Relaxed point defects in RuBiS (Pbca)

Each is one defect in a periodic cell, named by the atoms that it adds and removes. Nearby atoms may have rearranged, and its site needn't be the most stable one. Unless it was free, the lattice is the bulk crystal's, which may come from another functional.

S in place of one Ru atom (Bi32Ru31S33, charge +1, atomic moments summing to 0.9 μB), loosely relaxed in r2SCAN:
96
Lattice="0 0 -12.5799 11.8571 0 -6.2899 0 -12.5231 -6.2899" pbc="T T T"
Ru 10.656 -9.217 -22.737
Bi 9.752 -11.747 -22.084
S 6.755 -11.66 -20.583
S 11.026 -8.495 -20.537
Ru 7.084 -9.506 -19.606
Ru 10.671 -6.36 -19.601
Bi 4.083 -11.728 -18.897
Bi 9.717 -10.175 -18.907
Bi 8.044 -7.047 -18.891
Bi 9.713 -3.905 -18.895
Ru 4.75 -9.27 -18.111
S 6.747 -10.24 -17.395
S 11.047 -7.099 -17.408
S 6.724 -3.996 -17.409
S 10.956 -0.877 -17.448
S 5.111 -7.123 -17.182
S 0.754 -10.126 -17.132
Ru 7.108 -12.404 -16.466
Ru 10.665 -9.258 -16.481
Ru 7.085 -6.149 -16.463
Ru 10.64 -3.031 -16.458
Bi 9.717 -11.714 -15.774
Bi 8.04 -2.344 -15.757
Bi 3.772 -10.157 -15.694
Bi 8.056 -8.595 -15.737
Bi 2.118 -7.022 -15.699
Bi 9.708 -5.476 -15.741
Bi 3.791 -3.924 -15.712
Ru 1.149 -9.442 -14.964
Ru 4.755 -6.386 -14.988
Ru 4.753 -0.133 -15.008
S 6.739 -11.645 -14.273
S 11.043 -8.518 -14.275
S 6.739 -5.404 -14.267
S 11.028 -2.274 -14.268
S 0.762 -11.61 -14.051
S 5.135 -2.287 -14.056
S 5.119 -8.531 -14.042
S 0.779 -5.397 -14.046
Ru 7.09 -9.499 -13.32
Ru 10.681 -6.362 -13.314
Ru 7.104 -3.255 -13.324
Ru 10.683 -0.116 -13.344
Bi 3.805 -11.722 -12.555
Bi 9.728 -10.17 -12.606
Bi 8.055 -7.051 -12.596
Bi 9.727 -3.915 -12.597
Bi 2.236 -2.618 -12.587
Bi 8.066 -0.791 -12.612
Bi 2.127 -8.584 -12.548
Bi 3.846 -5.533 -12.545
Ru 1.171 -12.388 -11.877
Ru 4.756 -9.273 -11.836
Ru 1.173 -6.111 -11.84
Ru 4.792 -3.042 -11.829
S 1.862 -0.198 -11.75
S 6.735 -10.257 -11.126
S 11.04 -7.084 -11.11
S 6.766 -4 -11.115
S 11.051 -0.842 -11.135
S 0.782 -10.227 -10.927
S 5.133 -7.151 -10.87
S 0.754 -4.002 -10.864
S 5.168 -0.905 -10.876
Ru 7.075 -12.404 -10.188
Ru 7.094 -6.149 -10.163
Ru 10.678 -3.006 -10.163
Bi 8.035 -8.604 -9.453
Bi 3.773 -10.175 -9.422
Bi 2.121 -7.036 -9.412
Bi 9.715 -5.458 -9.448
Bi 3.814 -3.929 -9.399
Bi 8.061 -2.336 -9.446
Bi 2.193 -0.839 -9.209
Ru 1.146 -9.486 -8.741
Ru 4.752 -6.384 -8.69
Ru 1.158 -3.245 -8.697
Ru 4.754 -0.104 -8.706
S 6.731 -5.399 -7.969
S 11.024 -2.238 -7.979
S 0.693 -11.629 -7.869
S 5.104 -8.534 -7.745
S 0.797 -5.393 -7.749
S 5.124 -2.267 -7.748
Ru 10.594 -0.098 -7.089
Ru 7.086 -3.247 -7.025
Bi 2.093 -8.618 -6.258
Bi 3.792 -5.479 -6.266
Bi 8.042 -0.782 -6.318
Bi 2.115 -2.355 -6.22
Ru 4.746 -3.017 -5.551
Ru 1.166 -6.122 -5.543
S 0.779 -3.99 -4.59
S 5.111 -0.866 -4.622
Bi 2.079 -0.747 -3.102
Ru 1.16 -3.218 -2.407

S in place of one Ru atom (Bi32Ru31S33, charge +3, atomic moments summing to 0.9 μB), relaxed in r2SCAN:
96
Lattice="0 0 -12.5799 11.8571 0 -6.2899 0 -12.5231 -6.2899" pbc="T T T"
Ru 10.652 -9.214 -22.737
Bi 9.715 -11.722 -22.063
S 6.747 -11.659 -20.573
S 11.025 -8.488 -20.544
Ru 7.077 -9.508 -19.605
Ru 10.678 -6.36 -19.6
Bi 4.091 -11.739 -18.88
Bi 9.718 -10.157 -18.91
Bi 8.041 -7.047 -18.893
Bi 9.726 -3.916 -18.902
Ru 4.745 -9.272 -18.104
S 10.795 -0.915 -17.487
S 6.747 -10.238 -17.393
S 11.047 -7.097 -17.416
S 6.731 -3.991 -17.408
S 5.112 -7.128 -17.179
S 0.746 -10.138 -17.13
Ru 7.114 -12.406 -16.46
Ru 10.678 -9.244 -16.471
Ru 7.085 -6.142 -16.466
Ru 10.692 -3.001 -16.455
Bi 9.706 -11.698 -15.799
Bi 3.773 -10.156 -15.687
Bi 8.051 -8.588 -15.734
Bi 2.123 -7.025 -15.704
Bi 9.694 -5.48 -15.747
Bi 3.803 -3.933 -15.715
Bi 8.037 -2.344 -15.742
Ru 1.141 -9.445 -14.97
Ru 4.762 -6.392 -14.986
Ru 4.743 -0.138 -14.998
S 6.737 -11.633 -14.275
S 11.037 -8.509 -14.265
S 6.741 -5.405 -14.266
S 11.035 -2.267 -14.251
S 0.752 -11.598 -14.052
S 0.79 -5.405 -14.05
S 5.141 -2.294 -14.053
S 5.119 -8.529 -14.036
Ru 7.091 -9.501 -13.317
Ru 10.681 -6.35 -13.316
Ru 7.107 -3.26 -13.32
Ru 10.68 -0.105 -13.345
Bi 9.722 -10.157 -12.602
Bi 2.134 -8.589 -12.558
Bi 8.052 -7.047 -12.591
Bi 9.726 -3.911 -12.588
Bi 2.261 -2.621 -12.607
Bi 8.065 -0.793 -12.608
Bi 3.806 -11.72 -12.55
Bi 3.855 -5.538 -12.543
Ru 1.171 -12.388 -11.89
Ru 4.757 -9.268 -11.832
Ru 1.177 -6.127 -11.844
Ru 4.8 -3.042 -11.82
S 1.844 -0.221 -11.749
S 6.73 -10.25 -11.117
S 11.036 -7.084 -11.112
S 6.77 -4.002 -11.112
S 11.054 -0.836 -11.137
S 0.786 -10.223 -10.943
S 5.135 -7.151 -10.863
S 0.793 -4.014 -10.884
S 5.174 -0.913 -10.865
Ru 7.071 -12.395 -10.175
Ru 7.09 -6.142 -10.16
Ru 10.687 -3 -10.154
Bi 3.77 -10.178 -9.418
Bi 8.029 -8.595 -9.45
Bi 2.127 -7.04 -9.41
Bi 9.716 -5.459 -9.448
Bi 3.823 -3.932 -9.398
Bi 8.071 -2.338 -9.448
Bi 2.209 -0.828 -9.196
Ru 1.122 -9.512 -8.742
Ru 4.752 -6.386 -8.683
Ru 1.151 -3.239 -8.718
Ru 4.763 -0.108 -8.699
S 0.632 -11.628 -7.952
S 6.731 -5.397 -7.965
S 11.051 -2.247 -7.974
S 5.098 -8.536 -7.739
S 0.804 -5.395 -7.749
S 5.133 -2.271 -7.746
Ru 10.649 -0.092 -7.061
Ru 7.102 -3.244 -7.025
Bi 2.088 -8.627 -6.253
Bi 3.797 -5.481 -6.261
Bi 8.012 -0.766 -6.319
Bi 2.118 -2.358 -6.223
Ru 1.161 -6.127 -5.551
Ru 4.756 -3.015 -5.55
S 0.78 -3.994 -4.594
S 5.109 -0.866 -4.618
Bi 2.092 -0.762 -3.125
Ru 1.172 -3.227 -2.413

S in place of one Bi atom (Bi63Ru64S65, charge +1), relaxed in r2SCAN:
192
Lattice="11.8571 -12.5231 0 -11.8571 -12.5231 0 11.8571 0 -12.5799" pbc="T T T"
Bi 15.664 -17.997 -12.558
Bi 13.986 -14.869 -12.552
Bi 3.805 -11.736 -12.552
Bi 15.664 -11.737 -12.553
Bi 13.987 -8.61 -12.56
Bi 15.664 -5.477 -12.557
Bi 13.978 -2.341 -12.561
Bi 13.985 -21.133 -12.539
Ru 13.034 -18.674 -11.834
Ru 4.755 -15.538 -11.839
Ru 16.622 -15.536 -11.847
Ru 1.176 -12.399 -11.821
Ru 13.029 -12.41 -11.839
Ru 4.761 -9.274 -11.843
Ru 16.617 -9.278 -11.84
Ru 13.034 -6.152 -11.847
S 11.067 -19.646 -11.101
S 6.733 -16.515 -11.115
S 11.053 -13.385 -11.115
S 6.736 -10.25 -11.118
S 18.594 -10.251 -11.115
S 11.057 -7.124 -11.12
S 6.742 -3.988 -11.125
S 11.057 -0.859 -11.112
S 12.663 -16.517 -10.894
S 5.124 -13.381 -10.895
S 16.985 -13.384 -10.896
S 12.662 -10.254 -10.894
S 5.134 -7.117 -10.907
S 16.983 -7.122 -10.894
S 12.662 -3.991 -10.897
S 0.837 -10.235 -10.81
Ru 7.102 -18.668 -10.168
Ru 10.687 -15.539 -10.167
Ru 7.098 -12.402 -10.168
Ru 18.959 -12.404 -10.172
Ru 10.686 -9.278 -10.168
Ru 7.108 -6.141 -10.177
Ru 10.687 -3.015 -10.169
Ru 10.715 -21.797 -10.122
Bi 8.059 -21.131 -9.455
Bi 9.731 -17.999 -9.458
Bi 8.054 -14.865 -9.457
Bi -2.122 -11.74 -9.451
Bi 9.73 -11.738 -9.455
Bi 8.057 -8.603 -9.461
Bi 9.737 -5.477 -9.461
Bi 8.056 -2.343 -9.46
Bi 14.003 -19.566 -9.388
Bi 3.801 -16.442 -9.406
Bi 15.666 -16.437 -9.416
Bi 2.129 -13.302 -9.4
Bi 13.98 -13.313 -9.403
Bi 3.813 -10.163 -9.398
Bi 15.66 -10.181 -9.408
Bi 13.982 -7.05 -9.407
Ru 4.756 -18.903 -8.694
Ru 1.172 -15.762 -8.693
Ru 13.032 -15.783 -8.69
Ru 4.751 -12.637 -8.696
Ru 16.613 -12.644 -8.695
Ru 13.028 -9.513 -8.694
Ru 4.769 -6.376 -8.71
Ru 1.217 -9.449 -8.563
S 6.73 -24.19 -7.971
S 6.73 -17.923 -7.97
S -0.806 -14.789 -7.971
S 11.054 -14.799 -7.969
S 6.721 -11.656 -7.97
S 11.05 -8.538 -7.966
S 6.739 -5.397 -7.978
S 11.043 -21.044 -7.947
S 12.659 -17.948 -7.76
S 5.12 -14.792 -7.752
S 5.122 -8.513 -7.779
S 5.121 -21.058 -7.749
S 0.804 -17.923 -7.749
S 16.979 -14.798 -7.749
S 12.656 -11.669 -7.744
S 0.803 -11.649 -7.733
Ru 7.098 -22.036 -7.027
Ru 10.683 -18.914 -7.028
Ru 7.095 -15.765 -7.027
Ru -1.172 -12.632 -7.02
Ru 10.679 -12.643 -7.022
Ru 7.062 -9.489 -7.024
Ru 10.685 -6.378 -7.025
Ru 7.101 -3.247 -7.029
Bi 8.048 -19.574 -6.314
Bi 3.802 -17.994 -6.263
Bi -2.124 -16.44 -6.31
Bi 9.728 -16.446 -6.317
Bi 2.119 -14.851 -6.256
Bi 13.979 -14.894 -6.258
Bi -3.807 -13.311 -6.311
Bi 8.044 -13.303 -6.313
Bi 3.772 -11.705 -6.287
Bi 15.656 -11.742 -6.263
Bi -2.129 -10.179 -6.315
Bi 9.712 -10.18 -6.307
Bi 13.979 -8.61 -6.261
S 2.064 -8.542 -6.3
Bi 8.05 -7.045 -6.317
Bi 3.803 -5.505 -6.281
Ru 1.17 -18.669 -5.55
Ru 4.751 -15.528 -5.551
Ru 4.654 -9.232 -5.583
Ru 1.223 -6.315 -5.613
Ru 4.752 -3.027 -5.554
Ru 4.755 -21.801 -5.549
Ru 13.024 -12.42 -5.546
Ru 1.156 -12.341 -5.535
S 6.73 -16.507 -4.829
S -0.812 -13.382 -4.828
S 11.049 -13.397 -4.826
S -5.127 -10.255 -4.828
S 6.65 -10.215 -4.847
S -0.816 -7.146 -4.842
S 11.051 -7.124 -4.826
S 6.733 -3.992 -4.831
S 5.124 -19.643 -4.607
S 0.805 -16.513 -4.604
S 5.104 -13.364 -4.62
S 0.781 -10.274 -4.576
S 12.656 -10.26 -4.599
S 5.116 -7.111 -4.606
S 0.816 -4.072 -4.622
S 5.12 -0.868 -4.605
Ru 7.104 -18.665 -3.885
Ru 10.698 -15.567 -3.891
Ru -1.171 -15.536 -3.879
Ru -4.76 -12.409 -3.88
Ru 7.081 -12.387 -3.895
Ru -1.149 -9.288 -3.907
Ru 10.677 -9.281 -3.875
Ru 7.099 -6.148 -3.884
Bi -2.124 -18.004 -3.164
Bi -3.806 -14.872 -3.167
Bi 8.062 -14.857 -3.181
Bi -2.136 -11.745 -3.164
Bi 9.726 -11.742 -3.166
Bi -3.802 -8.611 -3.174
Bi 8.04 -8.609 -3.174
Bi -2.119 -5.488 -3.169
Bi 3.801 -22.708 -3.117
Bi 2.126 -19.572 -3.116
Bi 3.804 -16.439 -3.119
Bi 2.124 -13.305 -3.116
Bi 13.98 -13.32 -3.118
Bi 3.795 -10.188 -3.126
Bi 2.155 -7.086 -3.147
Bi 3.81 -3.93 -3.123
Ru 1.171 -22.036 -2.399
Ru 4.76 -18.902 -2.409
Ru 1.173 -15.771 -2.406
Ru -7.103 -12.649 -2.404
Ru 4.752 -12.637 -2.412
Ru 1.187 -9.519 -2.436
Ru 4.763 -6.386 -2.405
Ru 1.179 -3.28 -2.424
S -0.803 -21.06 -1.674
S -5.12 -17.93 -1.679
S 6.737 -17.926 -1.684
S -0.803 -14.795 -1.679
S 11.066 -14.808 -1.692
S -5.128 -11.67 -1.679
S 6.732 -11.663 -1.686
S -0.794 -8.539 -1.694
S 5.125 -21.058 -1.462
S 0.807 -17.927 -1.454
S -6.735 -14.801 -1.459
S 5.128 -14.793 -1.466
S 0.809 -11.669 -1.452
S 5.128 -8.543 -1.462
S 0.818 -5.429 -1.477
S 0.81 -24.187 -1.448
Ru -1.168 -18.906 -0.726
Ru -4.758 -15.775 -0.734
Ru 7.108 -15.768 -0.745
Ru -1.172 -12.637 -0.734
Ru 10.694 -12.642 -0.729
Ru -4.753 -9.511 -0.74
Ru 7.106 -9.511 -0.734
Ru -1.161 -6.387 -0.743
Bi -2.108 -22.702 0
Bi -3.799 -19.575 -0.017
Bi -2.124 -16.442 -0.019
Bi -3.805 -13.314 -0.02
Bi 8.057 -13.309 -0.025
Bi -2.122 -10.178 -0.023
Bi -3.796 -7.05 -0.026
Bi -2.116 -3.922 -0.027
